Relaxed structures from a DFT study of a Ga dangling bond (backed by two As and one O) near the interface of Al2O3 on Ga-terminated GaAs(001)

They can include metastable forms and reference structures, such as a clean host or a free molecule. Learned potentials proposed many of the starting structures, and made any amorphous part.

A periodic cell (Al56As48Ga56HO95, charge +1), relaxed in HSE06:
256
Lattice="11.3358 0 0 0 11.3358 0 -0.0466 0.1965 31.2178" pbc="T T T"
Ga 8.623 8.655 0.11
Ga 8.164 2.753 0.248
O 1.722 4.077 0.232
Ga 2.624 8.758 0.232
Ga 5.803 5.504 0.298
Ga 5.272 0.475 0.47
Ga 0.345 10.997 0.704
Ga 2.918 2.948 0.928
As 9.798 4.309 1.375
As 1.248 7.141 1.465
As 7.052 7.27 1.485
As 4.108 10.058 1.691
As 9.797 10.011 1.755
As 1.361 1.424 1.936
As 6.954 1.478 1.866
As 4.385 4.472 1.958
Ga 8.448 5.749 2.918
Ga 11.167 3.015 3.013
Ga 2.69 5.852 3.046
Ga 5.605 8.611 3.013
Ga 11.299 8.505 3.078
Ga 8.414 0.088 3.23
Ga 5.699 2.977 3.335
Ga 2.803 11.337 3.307
As 9.844 1.574 4.519
As 1.326 4.356 4.451
As 9.832 7.12 4.455
As 4.159 7.234 4.465
As 6.99 9.961 4.539
As 4.199 1.521 4.613
As 7.132 4.444 4.572
As 1.313 9.931 4.58
Ga 11.256 0.105 5.93
Ga 5.587 5.809 5.907
Ga 11.267 5.753 5.921
Ga 8.437 8.543 5.929
Ga 5.615 0.082 5.998
Ga 2.728 2.951 5.953
Ga 8.465 2.964 5.992
Ga 2.781 8.582 5.987
As 4.186 4.371 7.325
As 9.848 10.003 7.323
As 1.335 1.505 7.362
As 7.035 1.53 7.369
As 9.879 4.357 7.388
As 1.345 7.163 7.36
As 7.002 7.175 7.368
As 4.183 10.01 7.389
Ga 2.76 0.09 8.8
Ga 8.455 0.089 8.764
Ga 5.588 2.945 8.774
Ga 11.263 2.916 8.8
Ga 2.782 5.769 8.776
Ga 8.424 5.751 8.792
Ga 5.604 8.6 8.806
Ga 11.273 8.608 8.779
As 4.19 1.51 10.187
As 9.851 1.484 10.212
As 1.365 4.341 10.157
As 7.009 4.337 10.216
As 4.173 7.196 10.212
As 9.836 7.192 10.179
As 1.353 10.007 10.229
As 7.043 10.026 10.177
Ga 5.632 0.093 11.599
Ga 2.747 2.92 11.582
Ga 8.399 2.868 11.635
Ga 5.604 5.794 11.627
Ga 11.292 5.773 11.552
Ga 8.431 8.609 11.618
Ga 11.282 0.099 11.661
Ga 2.768 8.594 11.688
As 9.892 4.318 12.921
As 4.144 4.351 12.958
As 6.981 7.257 13.05
As 4.251 10.039 13.042
As 1.374 1.537 13.057
As 6.988 1.463 13.106
As 1.322 7.13 13.054
As 9.873 9.977 13.054
Ga 8.485 5.762 14.248
Ga 2.881 0.163 14.442
Ga 5.482 2.95 14.411
Ga 11.272 2.99 14.444
Ga 2.772 5.705 14.455
Ga 11.302 8.59 14.507
Ga 8.43 11.316 14.497
Ga 5.54 8.615 14.601
As 6.989 4.444 15.583
As 9.867 1.493 15.799
As 9.831 7.046 15.828
As 1.577 9.966 15.783
As 3.996 7.2 15.902
As 4.116 1.645 15.994
As 1.355 4.317 15.96
As 7.084 9.956 16.083
Ga 8.216 2.889 16.898
Ga 0.22 0.196 16.978
Ga 5.617 5.827 17.05
Ga 5.815 0.397 17.23
Ga 0.159 5.981 17.33
Ga 8.202 8.026 17.348
Ga 2.378 2.72 17.607
Ga 2.641 8.582 17.693
O 6.993 1.776 17.894
O 0.898 7.684 17.908
H 5.026 4.756 18.046
O 6.661 7.168 17.955
O 1.291 1.235 18.186
O 11.168 10.414 18.434
O 8.704 3.683 18.464
O 4.309 8.387 18.654
O 4.799 11.218 18.695
Al 11.1 8.708 18.813
O 11.251 5.078 18.925
O 9.423 8.018 18.86
O 2.826 3.879 19.003
O 2.32 9.979 19.216
Al 7.547 2.435 19.504
Al 5.815 7.616 19.546
Al 1.122 11.289 19.552
Al 10.025 3.874 19.686
Al 4.019 9.745 19.792
Al 5.218 0.777 20.11
O 6.384 3.776 20.083
Al 4.385 4.037 20.079
Al 1.379 4.748 20.123
O 4.929 6.055 20.229
O 6.926 0.746 20.325
O 9.131 2.306 20.322
O 1.885 6.589 20.284
O 0.337 3.169 20.352
O 7.345 6.909 20.4
O 6.07 9.3 20.457
Al 8.883 7.69 20.58
O -0.024 8.592 20.589
O 4.356 2.22 20.688
Al 7.225 5.199 20.805
O 10.902 11.276 20.785
O 9.04 4.914 20.864
O 1.858 0.882 20.998
Al 3.47 6.686 21.038
O 8.738 9.367 21.116
O 3.83 8.437 21.168
Al 7.334 10.499 21.21
O 4.283 11.01 21.185
O 3.087 4.648 21.273
Al 9.739 1.121 21.356
Al 0.579 7.07 21.404
Al 10.403 9.795 21.594
Al 0.897 2.202 21.664
O 0.305 5.295 21.65
Al 3.391 1.177 21.812
O 9.888 7.139 22.053
O 8.572 0.238 22.236
Al 5.03 9.264 22.239
Al 9.991 5.267 22.387
O 6.756 5.202 22.525
O 10.77 1.842 22.623
O 2.161 2.736 22.815
O 3.55 6.544 22.913
O 6.478 10.322 22.852
Al 2.982 4.47 23.025
O 1.057 7.684 23.012
O 6.042 7.869 23.042
O 6.682 2.106 23.266
O 9.024 3.857 23.32
Al 5.392 6.182 23.32
O 10.744 9.681 23.335
O 3.988 0.851 23.454
Al 7.233 3.793 23.503
O 4.629 4.366 23.617
O 3.732 9.4 23.6
Al 7.662 0.348 23.758
Al 10.66 7.62 23.816
Al 2.658 7.915 23.776
Al 9.84 2.455 23.998
O 10.636 5.826 24.024
Al 7.137 8.869 24.084
O 1.495 0.679 24.269
Al 5.336 1.622 24.267
Al 3.085 10.889 24.441
Al 0.386 10.662 24.467
Al 1.534 2.559 24.599
O 2.028 4.427 24.554
O 8.243 10.195 24.583
O 8.778 7.814 24.685
O 8.761 1.397 24.847
O 11.158 3.076 24.96
O 1.769 9.687 25.006
O 5.306 6.273 25.076
O 6.419 0.501 25.214
O 6.814 4.197 25.155
Al 5.003 4.45 25.398
Al 10.874 4.796 25.385
O 4.67 2.643 25.512
O 2.328 7.18 25.461
Al 9.493 9.382 25.487
O 11.025 8.167 25.566
O 6.117 8.951 25.623
O 10.628 10.773 25.832
O 3.987 11.384 25.929
Al 2.245 5.457 25.996
Al 1.34 8.461 26.211
O 9.398 5.118 26.328
Al 5.862 7.327 26.33
Al 7.783 1.153 26.411
O 2.014 2.27 26.374
Al 5.644 10.52 26.354
Al 8.974 7.099 26.482
Al 3.697 1.715 26.585
O 3.751 4.866 26.641
Al 7.606 4.569 26.697
O 0.629 5.221 26.728
O 7.352 6.504 26.811
O 7.916 2.777 27.053
O 8.904 8.918 27.095
O 4.614 7.232 27.573
Al 10.52 11.062 27.556
O 6.661 11.497 27.614
O 2.079 9.023 27.744
O 9.057 0.661 27.802
Al 0.854 2.295 27.765
O 6.055 4.534 27.788
O 4.83 9.838 27.839
O 10.674 3.159 27.992
O 9.956 6.909 27.978
O 0.644 0.567 28.101
Al 10.413 5.168 28.07
O 4.343 1.674 28.202
Al 4.516 5.537 28.244
Al 9.016 2.667 28.427
Al 3.744 8.542 28.36
O 11.015 9.697 28.542
Al 9.673 8.53 28.744
Al 4.856 11.325 28.741
O 8.637 4.512 28.75
Al 1.425 10.356 28.913
O 1.853 2.826 29.115
O 3.076 5.343 29.144
Al 7.703 11.449 29.193
Al 6.962 4.875 29.266
O 3.022 11.283 29.278
Al 3.134 1.708 29.509
O 0.112 5.345 29.562
O 5.712 6.056 29.716
O 8.419 9.836 29.704
Al 1.72 4.568 29.774
O 8.37 1.827 29.899
O 3.508 8.455 30.037
O 6.02 11.466 30.072
O 9.78 7.711 30.452
O 1.191 10.149 30.726
O 6.9 4.219 30.896
O 3.932 1.964 31.037
Ga 10.857 6.246 31.111

A periodic cell (Al56As48Ga56HO95, net moment 1 μB), relaxed in HSE06:
256
Lattice="11.3358 0 0 0 11.3358 0 -0.0466 0.1965 31.2178" pbc="T T T"
O 1.751 4.102 0.235
Ga 8.666 8.693 0.153
Ga 2.577 8.814 0.224
Ga 0.108 11.278 0.246
Ga 8.176 2.743 0.262
Ga 5.803 5.493 0.323
Ga 5.265 0.475 0.485
Ga 2.864 2.912 0.978
As 9.814 4.299 1.388
As 1.256 7.153 1.47
As 7.064 7.265 1.482
As 4.1 10.055 1.7
As 9.882 10.067 1.73
As 1.324 1.349 1.903
As 6.961 1.466 1.875
As 4.372 4.446 1.96
Ga 8.458 5.747 2.918
Ga 11.215 2.975 2.995
Ga 2.689 5.847 3.037
Ga 11.293 8.54 3.044
Ga 5.607 8.606 3
Ga 8.441 0.043 3.196
Ga 5.701 2.969 3.337
Ga 2.781 11.353 3.287
As 9.848 7.129 4.447
As 9.842 1.564 4.505
As 1.327 4.353 4.454
As 4.16 7.229 4.462
As 6.993 9.957 4.534
As 4.201 1.51 4.614
As 7.137 4.439 4.572
As 1.317 9.93 4.577
Ga 11.256 0.103 5.912
Ga 2.735 2.949 5.941
Ga 5.59 5.806 5.897
Ga 11.268 5.754 5.908
Ga 8.442 8.537 5.913
Ga 5.622 0.077 5.988
Ga 8.475 2.954 5.978
Ga 2.781 8.582 5.975
As 4.19 4.368 7.325
As 9.85 9.999 7.319
As 1.337 1.501 7.357
As 7.041 1.525 7.368
As 9.883 4.354 7.384
As 1.349 7.161 7.358
As 7.006 7.172 7.365
As 4.187 10.006 7.387
Ga 2.762 0.088 8.789
Ga 8.46 0.085 8.756
Ga 5.593 2.941 8.765
Ga 11.267 2.913 8.79
Ga 8.427 5.747 8.782
Ga 2.785 5.768 8.768
Ga 5.608 8.597 8.798
Ga 11.275 8.607 8.769
As 4.193 1.508 10.185
As 9.855 1.482 10.211
As 1.369 4.338 10.156
As 7.013 4.334 10.216
As 4.176 7.194 10.212
As 9.839 7.189 10.176
As 1.356 10.005 10.227
As 7.047 10.024 10.177
Ga 11.295 5.772 11.546
Ga 5.635 0.092 11.593
Ga 2.751 2.918 11.576
Ga 8.403 2.866 11.63
Ga 5.608 5.791 11.622
Ga 8.435 8.606 11.612
Ga 11.286 0.097 11.656
Ga 2.771 8.593 11.682
As 9.896 4.317 12.922
As 4.147 4.348 12.959
As 6.985 7.255 13.05
As 4.254 10.039 13.043
As 1.378 1.536 13.058
As 6.99 1.461 13.106
As 1.324 7.128 13.054
As 9.876 9.976 13.054
Ga 8.488 5.761 14.247
Ga 2.885 0.163 14.441
Ga 5.486 2.949 14.41
Ga 11.276 2.989 14.442
Ga 2.775 5.704 14.452
Ga 11.304 8.588 14.505
Ga 8.432 11.315 14.496
Ga 5.544 8.613 14.597
As 6.992 4.444 15.585
As 9.871 1.492 15.801
As 9.833 7.046 15.831
As 1.58 9.966 15.785
As 3.999 7.199 15.902
As 4.118 1.646 15.998
As 1.358 4.316 15.963
As 7.085 9.956 16.085
Ga 8.22 2.889 16.9
Ga 0.223 0.195 16.981
Ga 5.619 5.827 17.051
Ga 5.816 0.397 17.234
Ga 0.161 5.979 17.333
Ga 8.202 8.026 17.35
Ga 2.38 2.722 17.611
Ga 2.643 8.585 17.694
O 6.996 1.776 17.896
O 0.901 7.683 17.912
H 5.027 4.757 18.047
O 6.662 7.167 17.96
O 1.292 1.235 18.191
O 11.171 10.411 18.436
O 8.707 3.684 18.467
O 4.31 8.39 18.654
O 4.798 11.223 18.699
Al 11.102 8.706 18.816
O 11.253 5.076 18.929
O 9.424 8.016 18.863
O 2.827 3.88 19.01
O 2.322 9.981 19.221
Al 7.547 2.435 19.507
Al 5.813 7.616 19.55
Al 1.123 11.29 19.558
Al 10.027 3.873 19.69
Al 4.022 9.746 19.797
Al 5.215 0.78 20.117
O 6.385 3.776 20.086
Al 4.383 4.04 20.088
Al 1.379 4.749 20.132
O 4.924 6.055 20.231
O 6.924 0.749 20.326
O 9.132 2.304 20.322
O 1.885 6.59 20.293
O 0.339 3.168 20.357
O 7.344 6.908 20.404
O 6.071 9.302 20.453
Al 8.881 7.69 20.583
O -0.022 8.592 20.591
O 4.355 2.223 20.695
Al 7.227 5.198 20.813
O 10.901 11.277 20.785
O 9.04 4.912 20.866
O 1.858 0.883 21.004
Al 3.469 6.687 21.048
O 8.738 9.368 21.115
O 3.836 8.438 21.169
Al 7.333 10.499 21.214
O 4.281 11.012 21.189
O 3.086 4.649 21.283
Al 9.739 1.12 21.361
Al 0.575 7.069 21.413
Al 10.405 9.795 21.595
Al 0.898 2.203 21.672
O 0.302 5.293 21.652
Al 3.39 1.18 21.824
O 9.888 7.137 22.051
O 8.568 0.239 22.235
Al 5.028 9.264 22.25
Al 9.989 5.264 22.394
O 6.757 5.202 22.53
O 10.769 1.842 22.625
O 2.165 2.734 22.821
O 3.549 6.549 22.919
O 6.475 10.321 22.851
Al 2.986 4.472 23.038
O 1.055 7.681 23.018
O 6.042 7.868 23.044
O 6.676 2.106 23.273
O 9.022 3.854 23.318
Al 5.392 6.181 23.332
O 10.752 9.681 23.329
O 3.989 0.848 23.461
Al 7.231 3.792 23.514
O 4.633 4.371 23.626
O 3.728 9.4 23.604
Al 7.663 0.344 23.763
Al 10.655 7.619 23.826
Al 2.651 7.916 23.793
Al 9.84 2.455 24.003
O 10.635 5.824 24.025
Al 7.138 8.861 24.094
O 1.493 0.677 24.276
Al 5.337 1.613 24.282
Al 0.385 10.657 24.474
Al 3.084 10.889 24.455
Al 1.537 2.562 24.612
O 2.028 4.43 24.559
O 8.248 10.187 24.576
O 8.778 7.809 24.685
O 8.763 1.392 24.844
O 11.159 3.08 24.958
O 1.768 9.683 25.014
O 5.308 6.279 25.083
O 6.425 0.493 25.215
O 6.82 4.205 25.162
Al 5.013 4.451 25.413
Al 10.873 4.8 25.394
O 4.677 2.642 25.52
O 2.323 7.177 25.468
Al 9.487 9.377 25.502
O 11.025 8.17 25.568
O 6.118 8.952 25.628
O 10.615 10.773 25.827
O 3.992 11.39 25.934
Al 2.245 5.455 26.013
Al 1.337 8.459 26.228
O 9.396 5.124 26.328
Al 5.862 7.328 26.343
Al 7.792 1.146 26.42
O 2.022 2.283 26.375
Al 5.651 10.52 26.374
Al 8.967 7.094 26.498
Al 3.701 1.721 26.602
O 3.756 4.865 26.639
Al 7.61 4.566 26.717
O 0.627 5.225 26.73
O 7.347 6.5 26.818
O 7.92 2.773 27.044
O 8.883 8.904 27.096
O 4.62 7.235 27.584
Al 10.533 11.075 27.555
O 6.681 11.49 27.613
O 2.091 9.013 27.749
O 9.072 0.674 27.797
Al 0.859 2.295 27.775
O 6.045 4.526 27.787
O 4.832 9.838 27.848
O 10.673 3.159 27.989
O 9.95 6.909 27.988
O 0.675 0.558 28.054
Al 10.404 5.169 28.086
O 4.344 1.673 28.217
Al 4.505 5.539 28.253
Al 9.015 2.652 28.425
Al 3.749 8.537 28.387
O 11.013 9.685 28.5
O 8.618 4.509 28.73
Al 9.662 8.537 28.759
Al 4.834 11.315 28.768
Al 1.425 10.342 28.915
O 1.862 2.837 29.114
O 3.021 5.389 29.09
Al 7.699 11.449 29.212
Al 6.944 4.851 29.278
O 3.022 11.285 29.281
Al 3.128 1.708 29.532
O 0.095 5.337 29.576
O 5.676 6.015 29.729
O 8.425 9.836 29.706
Al 1.715 4.579 29.779
O 8.329 1.835 29.885
O 3.523 8.475 30.063
O 6.015 11.458 30.079
O 9.782 7.719 30.461
O 1.172 10.124 30.691
O 6.916 4.219 30.912
O 3.93 1.964 31.053
Ga 10.86 6.256 31.131

A periodic cell (Al56As48Ga56HO95, charge -1), relaxed in HSE06:
256
Lattice="11.3358 0 0 0 11.3358 0 -0.0466 0.1965 31.2178" pbc="T T T"
O 1.785 4.115 0.23
Ga 8.723 8.731 0.186
Ga 2.541 8.848 0.194
Ga 8.184 2.728 0.268
Ga 5.807 5.486 0.34
Ga 5.259 0.466 0.497
Ga 2.824 2.878 1.014
As 9.827 4.288 1.398
As 1.259 7.164 1.475
As 7.076 7.27 1.475
As 4.078 10.055 1.707
As 9.963 10.148 1.699
As 1.27 1.288 1.848
As 6.967 1.449 1.883
As 4.363 4.425 1.958
Ga 8.462 5.746 2.912
Ga 11.255 2.938 2.984
Ga 2.686 5.84 3.027
Ga 5.6 8.603 2.984
Ga 11.27 8.571 3.017
Ga 8.459 11.332 3.177
Ga 2.751 0.056 3.266
Ga 5.702 2.962 3.334
As 9.855 7.134 4.442
As 9.838 1.553 4.498
As 1.324 4.352 4.459
As 4.159 7.223 4.459
As 6.984 9.951 4.534
As 4.203 1.504 4.618
As 7.14 4.433 4.57
As 1.321 9.931 4.571
Ga 11.255 0.099 5.897
Ga 2.738 2.949 5.931
Ga 5.59 5.802 5.886
Ga 11.267 5.756 5.9
Ga 8.439 8.531 5.9
Ga 5.622 0.073 5.982
Ga 8.481 2.945 5.968
Ga 2.779 8.584 5.962
As 4.192 4.366 7.326
As 9.85 9.995 7.316
As 1.337 1.498 7.353
As 7.043 1.522 7.369
As 9.884 4.351 7.383
As 1.35 7.161 7.358
As 7.006 7.167 7.364
As 4.187 10.002 7.388
Ga 8.463 0.081 8.748
Ga 2.761 0.086 8.78
Ga 5.596 2.937 8.758
Ga 11.269 2.909 8.781
Ga 8.428 5.742 8.774
Ga 2.786 5.767 8.76
Ga 5.609 8.594 8.79
Ga 11.275 8.605 8.76
As 4.194 1.504 10.183
As 9.858 1.479 10.211
As 1.37 4.335 10.154
As 7.014 4.331 10.217
As 4.178 7.191 10.213
As 9.841 7.186 10.175
As 1.356 10.003 10.228
As 7.049 10.021 10.175
Ga 11.296 5.768 11.54
Ga 5.637 0.088 11.587
Ga 2.753 2.915 11.57
Ga 8.405 2.863 11.625
Ga 5.61 5.788 11.617
Ga 8.437 8.604 11.607
Ga 11.288 0.094 11.652
Ga 2.772 8.591 11.677
As 9.898 4.314 12.922
As 4.149 4.345 12.958
As 6.988 7.253 13.049
As 4.256 10.036 13.043
As 1.38 1.533 13.058
As 6.992 1.457 13.106
As 1.325 7.125 13.054
As 9.877 9.973 13.055
Ga 8.491 5.759 14.243
Ga 2.888 0.162 14.439
Ga 5.489 2.946 14.406
Ga 11.279 2.985 14.439
Ga 2.777 5.701 14.448
Ga 11.306 8.586 14.502
Ga 8.433 11.312 14.495
Ga 5.547 8.61 14.593
As 6.994 4.442 15.583
As 9.873 1.489 15.801
As 9.834 7.043 15.833
As 1.583 9.965 15.785
As 4 7.196 15.899
As 4.12 1.645 15.999
As 1.36 4.313 15.964
As 7.086 9.954 16.088
Ga 8.223 2.889 16.898
Ga 0.226 0.193 16.981
Ga 5.62 5.824 17.047
Ga 5.817 0.397 17.235
Ga 0.163 5.976 17.332
Ga 8.201 8.023 17.35
Ga 2.383 2.721 17.614
Ga 2.645 8.585 17.693
O 6.999 1.776 17.893
O 0.903 7.679 17.913
H 5.027 4.752 18.041
O 6.661 7.162 17.961
O 1.294 1.233 18.192
O 11.173 10.407 18.435
O 8.709 3.685 18.465
O 4.311 8.392 18.65
O 4.797 11.227 18.7
Al 11.103 8.701 18.816
O 11.255 5.074 18.928
O 9.424 8.011 18.863
O 2.828 3.881 19.013
O 2.325 9.981 19.223
Al 7.547 2.433 19.506
Al 5.811 7.615 19.551
Al 1.124 11.287 19.56
Al 10.028 3.871 19.69
Al 4.028 9.746 19.798
Al 5.211 0.782 20.12
O 6.386 3.776 20.083
Al 4.381 4.042 20.094
Al 1.378 4.748 20.136
O 4.918 6.051 20.228
O 6.921 0.751 20.323
O 9.134 2.3 20.316
O 1.884 6.59 20.297
O 0.341 3.165 20.357
O 7.342 6.904 20.404
O 6.074 9.303 20.441
Al 8.879 7.687 20.583
O -0.019 8.59 20.589
O 4.353 2.225 20.698
Al 7.228 5.194 20.815
O 10.9 11.275 20.779
O 9.04 4.909 20.864
O 1.858 0.882 21.005
Al 3.468 6.686 21.055
O 8.739 9.366 21.109
O 3.845 8.436 21.165
Al 7.331 10.497 21.211
O 4.279 11.013 21.188
O 3.085 4.649 21.288
Al 9.739 1.118 21.359
Al 0.571 7.067 21.417
O 0.299 5.289 21.649
Al 10.406 9.793 21.592
Al 0.899 2.202 21.675
Al 3.388 1.181 21.832
O 9.889 7.133 22.045
O 8.565 0.236 22.227
Al 5.025 9.262 22.259
Al 9.987 5.259 22.396
O 6.757 5.198 22.529
O 10.768 1.841 22.621
O 2.17 2.73 22.821
O 6.471 10.319 22.843
O 3.549 6.551 22.922
Al 2.989 4.474 23.046
O 1.054 7.675 23.019
O 6.043 7.865 23.041
O 6.67 2.104 23.273
O 9.02 3.847 23.31
Al 5.393 6.178 23.338
O 10.761 9.679 23.318
O 3.99 0.844 23.464
Al 7.229 3.787 23.518
O 4.637 4.373 23.631
O 3.722 9.397 23.604
Al 7.664 0.337 23.762
Al 10.65 7.616 23.832
Al 2.644 7.914 23.807
Al 9.841 2.454 24.003
O 10.633 5.819 24.021
Al 7.142 8.849 24.099
O 1.492 0.672 24.277
Al 5.34 1.601 24.293
Al 0.382 10.65 24.478
Al 3.082 10.887 24.466
Al 1.541 2.563 24.618
O 2.028 4.434 24.558
O 8.252 10.175 24.561
O 8.779 7.8 24.678
O 8.765 1.385 24.832
O 11.161 3.082 24.95
O 1.767 9.676 25.019
O 5.312 6.281 25.085
O 6.432 0.482 25.212
O 6.829 4.209 25.162
Al 5.025 4.447 25.422
Al 10.875 4.801 25.397
O 4.689 2.638 25.527
O 2.32 7.173 25.473
Al 9.479 9.37 25.512
O 11.023 8.168 25.566
O 6.119 8.949 25.628
O 10.598 10.77 25.812
O 3.999 11.392 25.934
Al 2.248 5.451 26.025
Al 1.333 8.453 26.243
O 9.397 5.126 26.322
Al 5.866 7.326 26.35
Al 7.806 1.137 26.422
O 2.036 2.302 26.368
Al 5.662 10.518 26.388
Al 8.964 7.084 26.508
Al 3.708 1.722 26.613
O 3.763 4.86 26.633
Al 7.617 4.558 26.729
O 0.627 5.228 26.728
O 7.345 6.49 26.819
O 7.93 2.768 27.028
O 8.861 8.883 27.09
Al 10.552 11.089 27.545
O 4.631 7.23 27.59
O 6.708 11.478 27.605
O 9.094 0.69 27.783
Al 0.867 2.288 27.775
O 6.04 4.513 27.782
O 2.108 8.993 27.751
O 4.835 9.835 27.851
O 0.73 0.537 27.965
O 10.678 3.156 27.977
O 9.947 6.904 27.993
Al 10.398 5.163 28.098
O 4.342 1.659 28.229
Al 4.498 5.534 28.258
Al 9.022 2.63 28.419
Al 3.759 8.525 28.405
O 11.017 9.667 28.439
O 8.607 4.501 28.71
Al 9.656 8.541 28.765
Al 4.812 11.297 28.794
Al 1.425 10.323 28.906
O 2.979 5.419 29.039
O 1.873 2.839 29.105
Al 7.695 11.445 29.224
Al 6.932 4.822 29.285
O 3.021 11.275 29.291
Al 3.12 1.698 29.552
O 0.085 5.326 29.584
O 5.649 5.972 29.735
O 8.436 9.835 29.701
Al 1.714 4.581 29.777
O 8.271 1.843 29.861
O 3.559 8.478 30.083
O 6.009 11.439 30.084
O 9.791 7.725 30.465
O 1.143 10.087 30.646
O 6.932 4.22 30.926
Ga 11.216 0.344 31.073
O 3.932 1.958 31.063
Ga 10.865 6.261 31.144
